Relaxed structures: Hf3AlC2

One point defect at a time was put into Hf3AlC2: C vacancy; Al vacancy. The perfect cell has 36 atoms. Its lattice was held, and the atoms relaxed.

Hf3AlC2 (P63/mmc), relaxed in PBEsol (VASP):
{"group": "P6_3/mmc", "cell": {"a": 3.259, "c": 19.525}, "sites": [["Al", "2b", 0, 0, 0.25], ["C", "4f", "1/3", "2/3", 0.0703], ["Hf", "2a", 0, 0, 0], ["Hf", "4f", "1/3", "2/3", 0.6301]]}

A neutral C vacancy in Hf3AlC2 (P63/mmc), 36-atom cell, relaxed in r2SCAN (VASP):
{"group": "P31m", "cell": {"a": 5.675, "c": 19.598}, "sites": [["Al", "3c", 0, 0.3341, 0.7502], ["Al", "3c", 0, 0.3368, 0.2499], ["C", "1a", 0, 0, 0.0707], ["C", "2b", "1/3", "2/3", 0.0707], ["C", "2b", "1/3", "2/3", 0.4298], ["C", "3c", 0, 0.6666, 0.9296], ["C", "3c", 0, 0.6666, 0.5697], ["Hf", "1a", 0, 0, 0.63], ["Hf", "1a", 0, 0, 0.8697], ["Hf", "2b", "1/3", "2/3", 0.6319], ["Hf", "2b", "1/3", "2/3", 0.8696], ["Hf", "3c", 0, 0.3335, 0.0001], ["Hf", "3c", 0, 0.3467, 0.5016], ["Hf", "3c", 0, 0.6556, 0.367], ["Hf", "3c", 0, 0.667, 0.1306]]}

A neutral C vacancy in Hf3AlC2 (P63/mmc), 36-atom cell, relaxed in PBEsol (VASP):
{"group": "P31m", "cell": {"a": 5.645, "c": 19.525}, "sites": [["Al", "3c", 0, 0.6638, 0.25], ["Al", "3c", 0, 0.6663, 0.7502], ["C", "1a", 0, 0, 0.0706], ["C", "2b", "1/3", "2/3", 0.0705], ["C", "2b", "1/3", "2/3", 0.4298], ["C", "3c", 0, 0.3334, 0.5694], ["C", "3c", 0, 0.3334, 0.9299], ["Hf", "1a", 0, 0, 0.6296], ["Hf", "1a", 0, 0, 0.8701], ["Hf", "2b", "1/3", "2/3", 0.6313], ["Hf", "2b", "1/3", "2/3", 0.87], ["Hf", "3c", 0, 0.3331, 0.1303], ["Hf", "3c", 0, 0.3428, 0.3675], ["Hf", "3c", 0, 0.6545, 0.5014], ["Hf", "3c", 0, 0.6665, 0.0002]]}

A neutral Al vacancy in Hf3AlC2 (P63/mmc), 36-atom cell, relaxed in r2SCAN (VASP):
{"group": "P-62m", "cell": {"a": 5.675, "c": 19.598}, "sites": [["Al", "1a", 0, 0, 0], ["Al", "2c", "1/3", "2/3", 0], ["Al", "2d", "1/3", "2/3", 0.5], ["C", "6i", 0, 0.3339, 0.3231], ["C", "6i", 0, 0.6668, 0.181], ["Hf", "2e", 0, 0, 0.2519], ["Hf", "4h", "1/3", "2/3", 0.2512], ["Hf", "6i", 0, 0.3332, 0.1207], ["Hf", "6i", 0, 0.6603, 0.3821]]}

A neutral Al vacancy in Hf3AlC2 (P63/mmc), 36-atom cell, relaxed in PBEsol (VASP):
{"group": "P-62m", "cell": {"a": 5.645, "c": 19.525}, "sites": [["Al", "1a", 0, 0, 0], ["Al", "2c", "1/3", "2/3", 0], ["Al", "2d", "1/3", "2/3", 0.5], ["C", "6i", 0, 0.3332, 0.1812], ["C", "6i", 0, 0.666, 0.3227], ["Hf", "2e", 0, 0, 0.2518], ["Hf", "4h", "1/3", "2/3", 0.2513], ["Hf", "6i", 0, 0.3386, 0.3818], ["Hf", "6i", 0, 0.6668, 0.1211]]}
